Relaxed crystal structures

SrFe2Ge2 (Pmmn), relaxed in r2SCAN:
{"group": "Pmmn", "origin": 2, "cell": {"a": 4.073, "b": 11.155, "c": 4.123}, "sites": [["Sr", "2a", 0.25, 0.25, 0.2309], ["Fe", "4e", 0.25, 0.0014, 0.7776], ["Ge", "4e", 0.25, 0.6221, 0.2792]]}

ZrMn2Ge2 (I4/mmm), relaxed in r2SCAN:
{"group": "I4/mmm", "cell": {"a": 3.778, "c": 10.967}, "sites": [["Zr", "2a", 0, 0, 0], ["Mn", "4d", 0, 0.5, 0.25], ["Ge", "4e", 0, 0, 0.3893]]}

NbMn2Ge2 (I4/mmm), relaxed in r2SCAN:
{"group": "I4/mmm", "cell": {"a": 3.672, "c": 11.135}, "sites": [["Nb", "2a", 0, 0, 0], ["Mn", "4d", 0, 0.5, 0.25], ["Ge", "4e", 0, 0, 0.3925]]}

TiMn2Ge2 (I4/mmm), relaxed in r2SCAN:
{"group": "I4/mmm", "cell": {"a": 3.689, "c": 11.004}, "sites": [["Ti", "2a", 0, 0, 0], ["Mn", "4d", 0, 0.5, 0.25], ["Ge", "4e", 0, 0, 0.3928]]}

MgFe2Ge2 (I4/mmm), relaxed in PBE:
{"group": "I4/mmm", "cell": {"a": 3.809, "c": 10.713}, "sites": [["Mg", "2a", 0, 0, 0], ["Fe", "4d", 0, 0.5, 0.25], ["Ge", "4e", 0, 0, 0.3854]]}

TiMn2Ge2 (I4/mmm), relaxed in PBE:
{"group": "I4/mmm", "cell": {"a": 3.703, "c": 10.889}, "sites": [["Ti", "2a", 0, 0, 0], ["Mn", "4d", 0, 0.5, 0.25], ["Ge", "4e", 0, 0, 0.3904]]}
